Relaxed structures: amorphous Si52Al28Ge20 oxide

A learned potential made each cell by melting and quenching, and DFT then relaxed it at 0 K.

A cell of the glass, with its volume free (Al10Ge7O65Si18), relaxed in r2SCAN+rVV10:
100
Lattice="11.1405 0 0 0 11.1405 0 0 0 11.1405" pbc="T T T"
O 7.014 5.073 0.069
O 4.403 5.718 0.103
Si 2.909 6.345 0.103
Si 5.917 6.294 0.075
O 1.633 10.4 0.091
Si 6.886 0.233 0.192
Al 0.865 1.21 0.494
O 3.036 7.933 0.472
O 10.874 2.708 0.67
Si 9.536 10.554 0.669
Si 8.389 4.825 0.857
O 8.361 0.577 0.996
O 5.667 0.581 1.167
O 1.95 5.634 1.189
Ge 2.18 9.204 1.264
O 10.666 0.394 1.432
O 2.259 1.574 1.353
O 8.32 3.3 1.521
O 6.262 7.02 1.478
O 9.368 9.248 1.601
Al 9.603 1.952 1.73
O 8.751 5.881 2.036
O 0.842 8.647 2.224
O 3.237 10.042 2.319
Si 5.489 1.068 2.741
Si 1.614 5.12 2.683
Si 2.698 2.117 2.786
O 4.325 2.176 2.821
O 2.144 3.638 2.891
O 11.136 5.107 2.85
Si 5.814 7.048 3.015
Ge 10.439 8.978 2.965
O 6.93 1.532 3.202
Al 7.771 2.971 3.243
O 5.226 8.513 3.205
O 4.715 5.891 3.304
Si 9.823 5.924 3.252
O 9.517 2.456 3.507
Si 4.221 9.702 3.548
O 2.224 6.087 3.837
O 10.122 7.427 3.764
O 5.097 11.017 3.761
O 6.863 4.23 3.88
O 2.08 1.21 3.979
O 7.031 6.85 4.09
O 10.064 9.813 4.435
O 9.119 5.219 4.535
Si 3.67 5.748 4.552
Si 7.468 5.432 4.733
O 3.445 9.257 4.892
Al 10.266 2.845 5.109
O 3.571 4.329 5.268
O 0.823 3.127 5.424
Al 1.369 1.338 5.542
O 10.614 1.114 5.706
O 4.136 6.838 5.651
O 7.589 0.127 5.832
Al 10.19 8.566 5.756
O 0.772 8.369 5.956
Si 4.237 8.385 6.055
O 9.133 3.239 6.342
Al 2.266 3.804 6.253
O 7.061 5.254 6.286
O 5.718 8.919 6.255
Ge 9.203 0.292 6.368
O 2.077 11.013 6.497
O 9.346 7.3 6.598
O 2.708 2.113 6.768
Al 6.319 10.454 6.807
O 4.892 0.37 6.902
Ge 1.717 9.276 7.019
O 9.79 9.877 7.027
Si 3.396 0.7 7.281
Ge 8.077 4.252 7.286
O 1.745 5.047 7.301
O 3.302 8.654 7.38
O 8.891 0.753 8.144
O 7.242 3.002 8.191
Si 9.425 6.893 8.152
O 7.173 9.902 8.319
O 8.763 5.414 8.398
O 0.962 9.609 8.584
O 10.968 6.76 8.672
Al 9.015 9.974 8.66
O 3.177 0.296 8.847
Ge 1.049 5.516 8.779
Si 8.082 1.906 9.034
O 8.724 8.114 9.063
O 0.477 4.019 9.524
Ge 1.64 10.913 9.514
Al 7.021 8.673 9.618
O 9.277 2.637 9.818
O 2.276 6.215 9.781
O 0.733 1.185 9.884
O 7.023 1.199 10.031
O 6.119 7.276 9.969
O 9.699 10.343 10.25
Si 10.417 3.572 10.468
O 9.673 4.89 11.03
O 6.999 9.821 10.962

A cell of the glass, with its volume free (Al10Ge7O65Si18), relaxed in r2SCAN+rVV10:
100
Lattice="11.4166 0 0 0 11.4166 0 0 0 11.4166" pbc="T T T"
O 2.909 7.053 0.029
O 10.796 4.746 0.132
O 6.172 6.453 0.053
Si 2.776 5.466 0.273
Al 6.072 8.296 0.327
Si 2.96 8.608 0.422
O 11.278 0.02 0.655
Si 10.798 1.583 0.683
O 4.194 4.817 0.671
Al 7.398 5.285 0.682
O 10.732 8.813 0.752
O 0.753 2.424 1.077
Ge 9.247 7.82 1.118
O 4.457 8.824 1.1
O 8.808 6.19 1.182
Ge 0.408 4.121 1.355
O 1.792 5.139 1.524
O 1.908 9.005 1.534
O 6.557 4.242 1.749
O 6.656 9.325 1.82
O 9.738 1.886 1.873
Si 4.966 4.214 1.963
O 4.314 2.762 2.207
O 4.72 0.148 2.264
Al 0.453 8.748 2.424
Al 5.064 9.928 2.366
O 9.035 8.597 2.635
O 0.017 7.165 2.897
O 11.072 4.117 3.003
Si 4.722 1.5 3.124
O 4.715 5.158 3.28
O 6.701 7.001 3.259
Ge 7.405 8.607 3.296
Al 10.23 2.539 3.382
O 0.366 10.159 3.439
O 6.247 1.871 3.617
Al 11.052 5.796 3.87
O 5.393 9.294 3.984
O 9.314 5.739 4.146
O 11.215 1.37 4.211
Si 5.74 6.024 4.162
O 8.383 0.533 4.335
O 8.61 3.109 4.293
O 3.765 1.325 4.387
Si 7.476 1.847 4.605
Si 0.103 11.244 4.569
O 8.004 9.323 4.761
Si 8.4 4.739 4.939
O 6.809 5.058 4.957
O 4.756 6.968 5.063
O 0.608 5.447 5.266
Si 4.87 8.561 5.349
Si 8.719 10.67 5.294
O 1.511 0.032 5.54
O 10.316 10.643 5.51
Al 2.636 1.646 5.6
O 2.069 3.223 5.734
O 3.505 9.35 5.74
O 6.978 1.948 6.127
Si 1.259 4.47 6.351
O 8.982 4.6 6.437
O 6.015 8.574 6.487
Ge 2.659 10.548 6.661
O 7.934 10.882 6.683
O 3.298 0.76 7.079
O 0.033 3.723 7.184
Si 9.891 3.704 7.441
O 2.156 5.33 7.438
Ge 6.841 9.743 7.434
O 9.222 2.221 7.452
Si 7.582 2.129 7.638
O 2.046 9.707 8.018
O 6.972 3.497 8.183
O 5.526 10.616 8.177
O 3.387 3.118 8.486
O 7.962 9.024 8.573
O 7.256 0.999 8.747
Al 3.338 1.455 8.847
Ge 3.078 4.766 8.819
O 9.547 4.399 8.892
O 7.013 6.246 8.97
Al 7.735 4.715 9.084
O 4.445 5.827 9.219
Si 5.978 0.224 9.388
O 2.056 0.481 9.496
Si 1.9 10.313 9.547
O 4.74 1.09 9.792
Si 5.708 6.668 9.797
O 5.529 8.258 10.032
O 0.435 9.809 10.011
Ge 8.002 9.73 10.15
O 2.172 4.821 10.329
O 2.934 9.558 10.532
O 9.439 10.57 10.521
Al 9.736 3.789 10.593
O 6.634 10.73 10.602
O 10.177 2.125 10.713
O 8.025 4.296 10.792
Si 10.845 10.184 11.181
O 7.989 8.389 11.312

A cell of the glass, with its volume free (Al10Ge7O65Si18), relaxed in r2SCAN+rVV10:
100
Lattice="11.1522 0 0 0 11.1522 0 0 0 11.1522" pbc="T T T"
O 4.828 9.434 0.023
O 9.341 9.566 0.096
O 10.27 4.644 0.315
Si 2.6 3.597 0.356
O 0.264 8.069 0.493
O 7.241 2.763 0.673
Si 6.125 8.684 0.654
O 3.96 4.102 0.999
Si 9.97 8.533 1.09
O 9.125 7.109 1.455
O 5.95 7.298 1.481
O 1.555 3.658 1.637
Al 9.587 5.374 1.663
O 6.821 9.726 1.81
O 10.104 2.26 2.207
Al 7.057 3.57 2.18
O 7.886 5.161 2.151
Al 7.431 6.866 2.231
O 5.564 1.346 2.528
O 1.592 10.823 2.468
O 9.867 9.121 2.62
O 4.259 9.966 2.591
Ge 0.361 3.105 2.704
Al 3.862 4.262 2.719
Al 5.73 10.822 2.667
O 8.575 0.205 2.838
O 10.76 4.863 3.011
O 5.602 3.88 3.167
Si 2.835 10.007 3.223
Si 8.997 1.651 3.296
O 3.114 5.693 3.342
Al 8.089 9.759 3.34
O 7.868 2.738 3.437
O 3.519 2.715 3.512
O 2.301 8.489 3.556
Si 5.063 2.339 3.687
O 7.462 7.951 3.735
Si 1.29 0.421 3.929
O 0.978 2.003 3.938
Ge 3.278 7.171 4.19
Al 10.579 8.923 4.21
O 6.563 10.57 4.287
O 10.728 7.197 4.409
O 4.904 7.745 4.409
Si 10.555 5.609 4.54
O 0.13 10.572 4.593
O 2.706 11.011 4.564
O 9.642 1.549 4.822
O 9.096 5 4.871
Si 6.391 7.606 5.004
O 9.075 9.634 4.997
O 5.654 1.789 5.123
O 6.76 6.071 5.338
O 0.482 4.892 5.48
Si 6.33 0.392 5.6
Ge 9.676 0.039 5.661
O 2.582 6.845 5.78
O 3.082 3.803 5.862
Ge 2.098 5.191 6.036
Si 8.056 5.373 6.053
O 6.524 8.493 6.35
O 7.786 0.51 6.486
O 5.299 10.889 6.67
O 8.956 6.416 6.918
O 7.473 4.23 7.048
O 10.706 0.024 7.051
Al 3.439 3.581 7.567
Ge 5.742 9.452 7.598
O 2.134 4.987 7.849
O 4.753 4.608 7.86
Al 7.69 0.548 8.323
Ge 6.35 4.905 8.301
O 3.006 2.14 8.352
O 6.818 6.607 8.373
Si 8.455 6.863 8.414
O 8.968 8.334 8.641
O 4.403 8.899 8.55
O 6.937 10.138 8.685
Ge 10.85 10.921 8.781
O 11.093 4.347 8.985
Si 1.254 5.25 9.202
O 0.345 9.37 9.217
O 9.138 11.085 9.184
O 6.876 1.707 9.265
O 0.826 0.946 9.361
O 0.876 6.801 9.394
Si 2.432 1.246 9.549
O 9.01 5.819 9.525
O 3.256 11.009 9.703
O 8.925 3.13 9.774
Al 8.31 9.42 9.822
O 6.558 4.264 9.891
Si 9.791 4.469 9.938
Si 3.771 9.5 9.956
Si 7.362 2.897 10.243
Si 0.979 8.225 10.169
O 2.146 4.677 10.395
O 2.54 8.549 10.392
O 7.142 8.413 10.636
O 2.565 2.095 10.928

A cell of the glass, with its volume free (Al10Ge7O67Si19), relaxed in r2SCAN+rVV10:
103
Lattice="11.4996 0 0 0 11.4996 0 0 0 11.4996" pbc="T T T"
O 2.323 4.629 0.038
O 6.404 8.047 0.125
O 0.546 2.755 0.222
Al 7.63 4.878 0.286
O 8.817 6.112 0.258
O 5.383 1.731 0.765
O 8.07 3.338 0.828
O 6.659 10.687 0.779
Ge 11.039 1.555 0.967
Si 1.74 3.498 0.998
O 6.209 5.472 1.308
O 10.978 6.994 1.442
Si 9.346 6.892 1.511
O 2.801 2.461 1.582
O 0.719 0.501 1.746
Al 6.341 0.527 1.745
O 8.85 8.459 1.669
O 0.734 9.331 1.739
Al 4.362 2.209 2.174
O 10.112 2.306 2.216
Si 8.496 2.643 2.225
O 1.174 4.409 2.25
O 3.935 5.836 2.339
Si 0.353 7.907 2.408
O 7.661 1.299 2.471
Si 0.243 10.69 2.496
O 10.087 10.695 2.489
Si 5.341 5.143 2.765
O 4.897 0.545 2.889
O 5.152 3.542 2.877
Al 2.355 5.675 2.927
O 8.897 6.214 2.889
Si 9.258 9.37 2.902
O 1.54 7.177 3.119
O 8.335 3.703 3.429
O 10.658 8.488 3.641
Al 0.606 3.86 3.911
Si 9.118 5.028 3.974
O 10.683 4.738 4.148
O 5.906 5.755 4.134
O 8.192 9.604 4.065
O 0.712 10.485 4.059
O 2.214 4.67 4.371
Si 4.54 0.23 4.508
O 0.857 2.272 4.499
O 3.043 0.799 4.598
Si 11.337 9.439 4.945
O 4.641 10.194 5.063
O 5.577 1.163 5.266
O 8.399 5.475 5.326
O 8.104 0.369 5.42
Si 1.936 1.616 5.484
Si 8.499 10.315 5.542
O 10.122 10.162 5.667
O 0.61 8.388 5.844
Al 5.706 6.076 5.853
Ge 2.792 4.48 6.044
Si 6.957 1.318 6.095
O 5.439 7.808 6.106
O 7.322 2.84 6.201
O 2.763 2.756 6.329
Si 4.54 9.114 6.307
O 4.256 5.26 6.37
O 1.258 0.58 6.519
Al 8.13 4.295 6.55
O 1.303 5.189 6.66
O 2.99 8.842 6.667
O 7.801 9.542 6.73
O 9.673 3.9 7.237
Si 1.486 8.606 7.211
O 6.84 5.384 7.376
O 6.591 0.631 7.517
O 5.134 9.777 7.732
O 0.85 9.905 7.93
Si 1.303 11.478 8.025
Al 6.835 9.138 8.074
Si 1.252 5.713 8.183
O 1.381 7.334 8.188
O 2.798 11.446 8.581
O 9.019 0.536 8.7
Si 10.034 4.405 8.699
O 2.557 4.974 8.804
Si 7.335 6.012 8.849
O 7.04 7.579 8.77
O 11.4 5.252 8.902
O 0.315 0.858 8.956
Ge 7.29 0.545 9.096
O 8.843 5.47 9.065
Al 4.265 10.754 9.066
O 7.098 10.226 9.549
Ge 10.27 1.376 9.568
O 5.22 0.616 9.661
O 10.096 3.111 9.692
O 7.185 2.057 10.064
O 4.523 3.464 10.134
Ge 3.458 4.87 10.266
O 6.683 5.45 10.301
O 4.474 9.689 10.426
Ge 5.479 2.097 10.54
O 4.163 6.383 10.623
Ge 6.082 9.625 11.064
O 10.131 0.764 11.221
Al 5.659 6.537 11.416

A cell of the glass, with its volume free (Al10Ge7O65Si18), relaxed in r2SCAN+rVV10:
100
Lattice="11.2835 0 0 0 11.2835 0 0 0 11.2835" pbc="T T T"
O 2.245 7.515 0.138
Ge 5.593 10.087 0.57
O 4.351 8.846 0.838
O 4.714 0.285 1.018
Si 7.225 2.348 1.015
O 2.596 4.096 0.984
O 11.014 3.67 1.111
Ge 10.863 9.621 1.112
O 7.619 0.808 1.269
O 10.836 7.861 1.441
O 8.437 3.251 1.521
Al 1.458 7.729 1.635
O 6.891 9.585 1.66
O 5.843 2.756 1.771
O 1.221 9.675 1.816
O 9.674 10.54 1.868
O 0.932 6.045 2.131
Si 9.831 3.651 2.201
Si 2.089 4.861 2.33
Ge 4.946 1.377 2.39
Ge 7.979 10.771 2.376
Al 10.513 6.548 2.613
O 9.612 5.141 2.765
O 3.38 5.721 2.853
O 3.537 2.032 3.173
O 10.36 2.595 3.344
O 2.223 7.963 3.294
O 1.382 3.894 3.379
O 5.94 0.641 3.552
Al 1.706 9.684 3.554
Si 3.258 6.865 4.039
O 9.921 7.553 4.022
O 3.094 10.442 4.137
O 8.105 10.671 4.099
Si 0.397 2.913 4.245
O 0.219 9.73 4.447
O 1.428 1.697 4.636
Si 3.032 2.062 4.728
O 4.499 7.607 4.662
O 7.125 7.856 5.003
Al 6.686 11.281 4.95
O 2.478 6.107 5.218
Si 8.617 7.442 5.2
Si 10.805 8.537 5.218
O 3.32 3.542 5.352
O 5.392 10.115 5.485
Si 3.821 10.687 5.546
O 11.192 3.589 5.593
O 8.785 5.872 5.577
O 3.827 1.027 5.701
Al 5.628 8.316 5.782
O 0.526 7.611 5.998
O 9.409 8.592 6.078
O 6.897 0.994 6.33
O 7.773 3.467 6.387
Ge 2.776 4.843 6.364
Si 8.426 4.875 6.776
O 3.099 9.996 6.789
Si 7.221 2.201 7.284
Al 0.227 3.737 7.267
O 1.243 5.239 7.281
O 4.122 5.26 7.466
O 5.514 8.231 7.516
O 2.011 2.9 7.568
O 9.829 4.588 7.65
Al 0.758 7.052 7.605
O 7.483 5.685 7.792
O 11.037 2.109 8.074
O 2.457 7.4 8.118
O 0.723 9.152 8.239
Al 2.52 9.224 8.185
O 8.423 1.821 8.319
O 6.009 2.702 8.268
O 10.073 11.038 8.65
Ge 1.46 1.786 8.72
O 10.747 6.79 8.741
Ge 3.574 6.216 8.82
Si 9.796 1.331 8.913
O 1.388 0.124 9.135
Si 10.14 5.385 9.137
Al 5.916 8.437 9.177
Si 0.119 10.29 9.2
Si 7.345 5.867 9.409
O 11.215 4.332 9.659
Si 5.838 3.269 9.779
O 6.114 4.882 9.849
O 7.145 7.383 9.775
O 3.115 9.489 9.784
O 2.734 5.116 9.877
O 4.467 7.325 9.908
O 8.782 5.344 10.008
O 5.956 9.888 10.159
O 4.305 3.048 10.329
O 10.176 1.741 10.419
O 1.688 2.615 10.369
O 6.929 2.54 10.713
Si 2.915 3.766 10.727
O 11.116 9.803 10.701
Al 11.196 3.074 10.847
Si 3.471 8.366 10.864
